Relaxed structures: amorphous Ca42Si33Al25 oxide

A learned potential made each cell by melting and quenching, and DFT then relaxed it at 0 K.

A cell of the glass, with its volume free (Al10Ca17O58Si13), relaxed in r2SCAN+rVV10:
98
Lattice="10.8367 0 0 0 10.8367 0 0 0 10.8367" pbc="T T T"
O 1.721 5.726 0.036
O 9.547 9.885 0.01
O 7.372 8.037 0.182
Al 6.598 3.84 0.315
O 2.502 8.002 0.467
O 4.042 4.699 0.643
O 6.875 5.506 0.555
O 4.828 7.244 0.606
O 10.653 7.466 0.806
Al 3.3 6.305 0.881
Si 6.431 7.003 0.937
Al 4.055 8.991 0.857
Ca 1.4 3.675 0.991
O 3.215 10.592 1.115
Al 1.523 0.133 1.21
O 6.229 0.771 1.232
O 9.767 1.218 1.332
O 10.001 4.314 1.348
Al 10.14 9.047 1.433
O 6.021 3.279 1.877
O 1.733 1.714 2.178
O 0.576 9.941 2.268
Si 6.44 1.81 2.425
O 4.782 9.133 2.483
Ca 9.448 6.057 2.641
O 3.139 6.209 2.632
O 6.43 6.932 2.633
O 8.913 8.393 2.556
Si 9.307 1.196 2.832
Ca 5.088 5.022 2.995
O 7.939 1.999 3.056
Ca 3.752 0.098 3.299
Al 5.676 8.208 3.616
Si 1.238 2.022 3.7
O 0.389 6.631 3.72
O 9.095 10.65 3.684
O 5.517 1.513 3.764
O 10.434 1.902 3.819
Al 2.078 6.828 3.869
Si 8.583 9.115 3.95
O 1.457 3.586 4.091
O 2.296 8.582 4.355
O 7.008 9.111 4.423
O 3.976 3.712 4.573
O 1.924 0.959 4.679
O 6.61 3.944 4.756
Ca 0.447 9.942 4.798
O 8.748 5.344 4.926
Al 5.383 2.769 5.043
O 4.648 7.741 4.986
Si 2.541 4.138 5.246
O 9.434 8.556 5.191
O 2.418 5.755 5.347
Si 3.471 8.786 5.509
O 4.109 10.282 5.45
Ca 9.542 2.965 5.74
Si 7.388 4.976 5.748
Ca 10.575 6.504 5.835
Ca 6.324 10.809 6.155
O 6.399 6.112 6.266
O 5.361 1.959 6.543
O 8.415 1.026 6.573
O 2.354 3.339 6.619
Ca 3.188 1.24 6.7
Ca 7.571 8.002 6.663
O 2.785 8.367 6.904
O 7.928 4.103 7.108
O 10.603 4.442 7.069
O 10.823 10.679 7.112
Ca 4.38 6.653 7.203
Si 9.276 0.077 7.635
O 9.042 6.724 7.585
O 5.527 8.827 7.634
Al 9.231 5.064 7.95
O 8.493 9.537 8
Ca 7.099 2.279 8.324
Ca 1.435 4.141 8.538
Ca 1.539 9.649 8.535
O 3.566 10.708 8.45
O 6.093 0.333 8.74
Si 4.999 9.937 8.681
O 3.738 5.157 8.785
O 9.156 0.988 9.018
O 0.74 7.69 9.23
Ca 9.238 7.811 9.56
O 9.532 5.061 9.659
O 5.492 3.298 9.86
Si 4.032 4.092 9.944
O 2.879 2.934 9.98
O 10.726 2.774 10.227
O 4.956 9.545 10.264
O 1.031 0.281 10.39
Al 10.2 0.866 10.452
Ca 4.291 1.114 10.458
Ca 7.333 10.251 10.539
O 8.067 3.106 10.573
Si 9.546 3.812 10.722
Si 1.13 7.244 10.711

A cell of the glass, with its volume free (Al10Ca17O60Si14), relaxed in r2SCAN+rVV10:
101
Lattice="11.2251 0 0 0 11.2251 0 0 0 11.2251" pbc="T T T"
Ca 2.025 0.325 0.099
O 6.664 0.667 0.107
O 2.502 2.679 0.32
O 6.711 7.854 0.31
O 9.76 3.467 0.395
Al 5.906 2.174 0.558
O 3.79 9.905 0.653
Ca 9.048 1.315 0.808
O 11.119 11.179 0.783
Al 3.478 6.467 0.995
Al 8.109 4.614 1.06
O 7.212 3.103 1.207
O 1.845 7.036 1.234
O 8.853 10.116 1.491
Ca 6.633 10.1 1.647
O 3.548 4.889 1.747
Al 2.264 3.721 1.756
Si 6.318 7.179 1.786
O 4.855 1.93 1.867
Si 10.373 3.777 1.902
O 0.65 4.275 1.876
O 4.715 7.319 1.935
Si 10.417 10.243 1.915
O 6.776 5.618 1.975
O 11.145 8.758 1.991
Si 3.441 10.011 2.227
O 2.574 0.2 2.431
O 9.295 4.922 2.376
Si 1.262 7.941 2.389
O 10.087 2.416 2.769
Ca 5.392 3.985 2.828
O 7.106 8.002 2.938
O 2.463 8.915 2.893
Al 3.639 1.502 2.979
O 4.79 10.217 3.079
O 2.488 2.773 3.234
O 10.359 10.88 3.397
Ca 0.61 1.297 3.733
O 7.13 0.022 3.759
O 0.98 7.099 3.802
Ca 8.597 9.392 3.931
Ca 8.091 5.951 3.99
Ca 8.395 1.808 4.343
Al 5.489 11.219 4.363
O 4.476 1.413 4.496
O 7.115 3.786 4.504
O 9.653 7.274 4.758
Ca 3.134 6.354 4.943
O 4.663 4.579 4.998
Si 11.19 7.585 5.001
O 0.161 9.179 5.308
O 0.799 2.395 5.658
Ca 3.034 2.888 5.743
Si 6.125 4.334 5.684
O 5.237 10.427 5.884
O 3.37 8.308 6.037
O 6.774 5.805 6.087
O 8.86 9.72 6.106
O 2.109 4.888 6.329
O 10.854 0.264 6.36
O 7.864 1.402 6.449
O 0.551 6.946 6.382
Si 10.414 9.95 6.423
Si 4.493 9.239 6.692
Si 0.658 1.429 6.944
O 2.202 0.776 7.026
O 6.033 3.296 6.974
O 5.805 8.406 7.175
Ca 7.134 10.479 7.186
Si 1.108 5.652 7.313
Al 6.202 6.759 7.469
Si 7.256 2.311 7.607
Ca 1.731 8.688 7.729
O 10.748 9.208 7.819
O 10.98 5.175 8.024
Ca 9.669 7.143 8.014
O 4.907 5.835 8.148
O 3.84 9.895 8.076
O 0.207 1.941 8.377
O 2.033 6.52 8.387
Al 2.772 0.081 8.513
O 8.115 3.333 8.498
O 6.573 1.201 8.655
O 7.43 6.809 8.691
Al 3.449 5.744 9.098
Ca 10.22 3.485 9.288
O 3.011 4.058 9.294
Ca 6.491 4.61 9.419
O 1.611 10.367 9.428
O 6.693 9.986 9.486
O 3.383 1.318 9.585
Si 7.228 0.226 9.845
O 8.822 0.424 9.91
Ca 10.465 10.014 9.941
O 9.453 8.015 10.037
Ca 4.838 8.799 10.144
Si 3.462 2.825 10.211
Al 7.976 7.216 10.374
O 3.908 6.645 10.534
O 5.059 3.095 10.562
O 8.018 5.51 10.822

A cell of the glass, with its volume free (Al10Ca17O58Si13), relaxed in r2SCAN+rVV10:
98
Lattice="10.9079 0 0 0 10.9079 0 0 0 10.9079" pbc="T T T"
Ca 0.463 2.465 0.014
O 4.883 2.339 0.094
O 3.138 8.007 0.053
Ca 7.978 0.249 0.177
Si 8.342 3.402 0.159
O 5.195 6.56 0.274
O 3.917 0.067 1.006
O 7.421 2.359 1.032
O 9.602 3.857 1.115
O 7.522 8.791 1.108
Ca 5.267 8.943 1.08
Al 10.236 7.224 1.262
Al 5.788 2.739 1.553
Al 2.526 7.459 1.612
O 5.462 4.4 1.751
Si 5.063 5.946 1.809
O 0.93 6.966 1.805
O 0.676 1.924 2.144
O 3.441 5.991 2.222
O 9.972 8.773 2.164
O 8.565 0.009 2.324
Si 8.411 9.294 2.354
O 9.368 6.113 2.453
Al 4.547 0.24 2.679
Si 9.417 4.492 2.659
O 3.147 8.694 2.692
O 5.345 1.792 2.914
O 5.901 6.758 2.889
O 5.744 9.963 2.947
Ca 10.832 0.028 3.016
O 8.138 3.839 3.387
Si 0.892 2.808 3.474
O 2.359 3.529 3.461
O 10.761 4.086 3.474
Al 2.935 5.155 3.77
O 3.259 0.139 3.867
O 8.17 8.718 3.897
Ca 7.649 1.526 3.961
Ca 10.591 7.502 4.109
Si 2.774 9.478 4.075
O 1.17 9.439 4.325
Ca 6.509 4.983 4.472
O 1.8 6.191 4.623
Ca 5.847 8.401 4.575
Ca 3.949 2.35 4.729
O 0.727 1.85 4.772
O 4.297 4.729 4.752
O 9.3 0.075 4.905
O 3.665 8.811 5.294
Si 8.531 9.606 5.311
O 6.274 2.66 5.513
O 7.081 9.802 5.944
O 10.56 6.042 6.059
O 9.619 8.716 6.111
Si 1.268 6.284 6.152
O 6.255 6.609 6.159
Ca 0.338 10.399 6.264
O 3.139 2.461 6.826
O 1.655 7.7 6.79
Ca 0.955 2.747 6.86
Ca 4.258 4.77 6.972
O 1.911 5.039 7.048
Al 3.012 8.822 6.951
Si 6.215 2.177 7.067
O 2.547 10.522 7.135
O 5.255 0.835 7.206
O 9.731 3.56 7.274
Al 9.749 5.256 7.454
Al 3.557 0.973 7.621
O 7.636 1.578 7.613
Si 6.749 6.728 7.697
O 8.199 5.927 7.84
O 10.505 1.086 8.011
O 5.682 3.374 8.005
Ca 6.783 10.24 8.113
Al 9.128 2.227 8.176
O 3.813 8.418 8.446
Ca 9.653 8.006 8.453
O 7.169 8.071 8.519
O 0.379 9.542 8.508
O 5.443 6.179 8.612
Si 1.528 5.058 8.747
O 0.088 5.817 8.652
Si 10.442 10.76 9.149
O 1.351 3.535 9.171
O 8.888 10.315 9.233
O 2.908 5.688 9.348
O 3.469 0.777 9.401
Al 4.006 7.085 9.609
Ca 2.211 9.776 9.825
O 9.074 2.447 9.948
Ca 5.332 4.32 9.947
O 5.89 10.816 10.267
O 0.258 0.271 10.528
O 7.478 4.608 10.52
Si 4.571 0.797 10.592
Ca 7.553 6.888 10.605
O 9.647 7.303 10.588

A cell of the glass, with its volume free (Al10Ca17O58Si13), relaxed in r2SCAN+rVV10:
98
Lattice="10.9356 0 0 0 10.9356 0 0 0 10.9356" pbc="T T T"
O 4.842 8.508 0.154
Si 6.508 8.478 0.565
Al 7.812 0.373 0.653
O 0.496 8.956 0.843
Ca 1.239 1.874 0.932
O 5.184 4.05 0.902
O 6.913 1.824 1.016
Si 9.337 4.637 1.062
O 6.641 10.019 1.055
O 9.321 10.565 1.165
O 2.356 10.834 1.312
O 2.908 5.401 1.387
O 9.963 6.116 1.433
Ca 4.571 0.458 1.459
O 10.407 3.452 1.504
O 6.515 7.272 1.634
O 3.131 2.648 1.8
Si 3.811 4.121 1.788
O 7.904 4.561 1.798
Si 1.577 9.564 1.894
Ca 4.235 7.131 2.026
Ca 1.003 6.325 2.392
O 2.439 8.334 2.493
Ca 6.943 3.073 3.063
Ca 8.056 6.248 3.23
O 0.827 1.792 3.267
Al 10.549 3.134 3.288
O 4.339 4.347 3.339
Ca 9.373 9.394 3.282
O 0.712 10.097 3.26
O 5.462 1.215 3.437
O 7.957 0.107 3.737
O 0.567 4.53 3.811
O 9.047 2.801 4.004
O 10.772 7.522 4.148
Si 6.449 0.202 4.207
Si 1.062 0.478 4.226
Ca 3.476 2.349 4.168
O 5.003 7.266 4.179
O 7.632 8.183 4.22
O 2.646 5.995 4.426
O 5.539 9.767 4.405
O 6.443 5.053 4.523
O 2.595 0.266 4.721
Al 4.663 5.532 4.674
Ca 1.97 8.199 4.746
Si 6.149 8.263 4.798
Si 1.596 4.891 5.021
O 8.965 5.548 5.264
O 0.084 0.529 5.49
Al 10.084 6.799 5.606
Ca 8.975 1.387 5.682
O 2.215 3.568 5.665
O 6.614 0.7 5.791
O 4.852 2.645 5.915
Al 7.495 4.888 5.889
O 0.711 5.789 6.159
Ca 4.119 10.479 6.276
O 7.445 3.132 6.428
O 4.49 5.593 6.443
O 6.077 8.181 6.442
Si 6.178 2.103 6.588
O 9.683 8.048 6.737
O 3.037 8.541 6.715
Al 5.619 6.626 7.277
O 7.102 5.713 7.397
Ca 1.101 1.174 7.499
Ca 3.659 3.752 7.504
O 9.227 10.656 7.643
O 1.005 9.712 7.748
Al 10.273 9.226 7.794
O 3.264 0.979 7.891
Si 0.781 5.591 7.865
O 5.991 1.492 8.048
Si 2.08 8.509 8.004
O 9.739 2.146 8.073
O 1.761 4.449 8.341
O 10.188 5.523 8.273
O 1.266 7.128 8.309
Ca 7.406 9.239 8.295
Ca 8.446 3.992 8.481
O 5.052 7.235 8.826
O 5.169 9.94 8.844
Al 4.663 0.766 8.906
Si 9.406 0.815 8.901
O 2.884 8.787 9.397
Si 4.481 8.586 9.486
O 9.859 8.925 9.484
O 6.462 3.761 9.55
O 8.11 0.509 9.823
O 10.767 0.517 9.848
Ca 9.911 6.809 10.087
O 7.384 8.006 10.236
O 4.656 1.514 10.451
O 8.952 4.786 10.452
Al 5.897 2.742 10.802
Ca 6.695 5.562 10.765
Al 10.349 9.964 10.814

A cell of the glass, with its volume free (Al10Ca17O60Si14), relaxed in r2SCAN+rVV10:
101
Lattice="11.0618 0 0 0 11.0618 0 0 0 11.0618" pbc="T T T"
O 4.998 3.49 0.041
Al 4.812 7.61 0.292
Ca 10.144 10.309 0.256
O 0.775 0.744 0.565
Ca 4.518 10.45 0.732
O 7.608 2.45 0.767
O 10.229 4.53 0.848
O 3.177 8.169 0.757
O 0.628 8.311 0.875
Al 5.806 2.404 1.194
Ca 3.228 4.508 1.342
Ca 9.856 6.983 1.26
O 5.905 8.04 1.568
Si 1.892 7.754 1.713
O 4.504 1.411 1.935
O 1.781 6.152 2.051
Ca 8.569 3.771 2.332
O 9.881 10.38 2.377
O 2.3 2.799 2.538
O 6.147 3.353 2.707
Ca 0.358 0.801 2.848
Ca 0.484 4.284 2.912
O 8.554 7.827 2.935
Si 5.986 8.878 2.942
O 4.607 9.785 2.915
O 7.123 10.062 3.014
Si 3.365 1.716 3.11
O 4.377 5.306 3.144
O 7.146 5.631 3.207
O 9.726 5.621 3.245
O 2.137 8.418 3.199
O 10.215 2.6 3.332
O 2.525 0.299 3.426
Al 8.794 9.519 3.356
Si 5.816 4.738 3.543
Si 8.468 6.458 3.839
Al 3.104 9.753 3.773
Ca 6.473 1.1 4.046
Ca 2.67 6.274 4.32
O 4.194 2.095 4.42
O 5.924 8.066 4.352
O 8.044 3.316 4.754
Al 9.596 2.368 4.929
O 8.569 0.892 5.031
O 1.519 4.375 5.018
O 9.349 9.442 5.043
O 5.809 4.541 5.219
O 11.006 0.568 5.447
O 8.427 6.687 5.399
O 3.587 9.3 5.439
Al 5.399 9.094 5.65
O 5.791 10.763 5.579
Si 9.579 10.881 5.755
Si 6.977 3.567 5.926
Ca 3.566 3.376 6.097
O 10.425 3.123 6.291
O 1.193 8.969 6.28
O 6.185 2.247 6.392
Si 0.556 4.29 6.376
O 3.095 6.896 6.368
Ca 10.317 7.719 6.508
Si 2.65 8.399 6.574
Al 5.283 0.788 6.823
O 0.028 5.706 6.817
Ca 1.683 0.165 6.896
Ca 7.016 6.589 7.029
O 3.678 1.378 7.216
O 7.598 4.336 7.195
O 5.755 8.465 7.24
O 9.259 10.819 7.34
O 1.629 3.559 7.444
O 3.142 9.111 8.002
O 8.584 7.698 8.144
Ca 9.957 1.662 8.345
O 5.591 10.926 8.333
Al 4.835 9.324 8.487
Ca 7.773 9.836 8.708
Al 7.744 3.976 8.896
O 3.899 4.295 8.924
O 11.024 8.296 8.918
O 0.76 0.576 8.979
Al 2.133 3.866 9.067
O 7.098 2.382 9.177
Ca 4.431 1.666 9.409
O 9.44 3.772 9.412
Si 9.614 7.71 9.403
O 6.504 5.096 9.463
O 0.934 4.76 9.936
Ca 1.817 8.881 9.897
Si 5.036 4.741 10.029
O 8.63 0.5 10.106
O 2.328 2.442 10.089
O 9.765 6.228 10.093
O 5.131 8.762 10.087
Si 1.654 0.954 10.305
Si 10.424 4.744 10.326
O 2.965 11.011 10.297
Si 7.444 1.492 10.507
O 8.923 8.59 10.576
O 4.472 5.967 10.923
O 5.99 0.893 10.999

A cell of the glass, with its volume free (Al10Ca17O58Si13), relaxed in r2SCAN+rVV10:
98
Lattice="11.0858 0 0 0 11.0858 0 0 0 11.0858" pbc="T T T"
O 3.534 2.111 0.238
O 1.562 3.846 0.335
Si 9.832 7.31 0.348
O 11.017 6.254 0.427
O 7.102 0.508 0.618
O 3.839 10.112 0.925
O 1.064 1.306 1.099
Al 10.42 1.757 1.119
Si 2.171 2.52 1.064
O 10.064 8.765 1.108
O 5.685 5.452 1.228
O 8.587 6.922 1.362
O 9.453 0.449 1.739
Si 7.852 0.178 1.99
Ca 0.575 10.122 1.99
Ca 0.435 4.912 2.102
O 10.29 3.033 2.279
O 2.217 6.246 2.307
O 7.755 9.644 2.257
O 2.483 3.108 2.58
Al 8.889 8.326 2.562
Ca 7.497 5.563 2.667
Al 3.8 9.994 2.663
Ca 4.127 4.917 2.785
O 2.417 8.876 2.991
O 3.256 0.438 3.206
O 7.856 3.376 3.172
O 7.139 0.769 3.342
O 4.954 2.854 3.479
Si 2.401 7.312 3.52
Si 9.44 3.522 3.596
O 9.77 5.123 3.613
Al 3.383 2.072 3.722
O 10.13 8.906 3.748
Al 6.58 2.355 3.802
O 4.975 9.464 3.806
O 7.962 7.455 3.912
O 0.324 0.118 4.048
O 3.907 6.865 4.06
Ca 7.109 9.742 4.535
O 1.319 7.202 4.725
Si 10.446 10.157 4.811
O 9.845 2.814 4.972
Al 4.564 8.225 4.988
O 6.68 5.194 5.083
Ca 10.138 6.833 5.109
Ca 2.31 10.81 5.19
O 2.693 2.008 5.331
O 9.044 10.682 5.44
Al 7.255 6.849 5.459
O 6.686 2.504 5.579
O 6.06 8.033 5.781
O 3.177 8.628 5.975
O 0.365 9.555 5.969
Ca 0.72 2.773 6.098
Si 6.324 4.026 6.181
Al 1.449 8.195 6.329
Ca 8.699 1.601 6.416
O 4.768 4.07 6.538
O 8.504 6.774 6.601
O 1.255 4.843 6.653
O 3.869 10.814 7.045
Ca 4.127 1.927 7.083
O 0.186 7.209 7.169
O 7.189 4.056 7.576
Ca 3.324 5.18 7.721
Si 0.483 5.735 7.786
O 10.582 1.832 7.933
Si 3.487 9.47 7.86
O 1.954 8.91 7.971
O 4.574 8.219 8.186
O 10.297 4.951 8.375
O 2.746 3.037 8.572
Ca 8.351 5.992 8.602
O 8.114 1.735 8.788
Al 6.945 3.027 9.029
O 1.593 5.874 8.978
Ca 0.015 9 8.995
Si 9.664 1.301 9.19
O 5.359 2.255 9.199
Ca 0.611 3.482 9.414
O 9.76 10.796 9.435
O 3.507 10.176 9.483
Si 5.281 8.073 9.659
O 6.102 6.652 9.813
Al 3.898 3.052 9.868
O 9.353 7.694 9.927
O 6.184 9.325 10.032
O 4.335 4.756 10.132
O 7.021 4.298 10.255
O 10.101 2.159 10.524
Ca 5.216 0.338 10.616
Si 5.793 5.274 10.717
O 3.952 7.882 10.669
Ca 8.246 9.707 10.712
Si 3.083 9.315 10.81
Ca 2.129 6.398 11.018
O 1.546 8.943 10.999
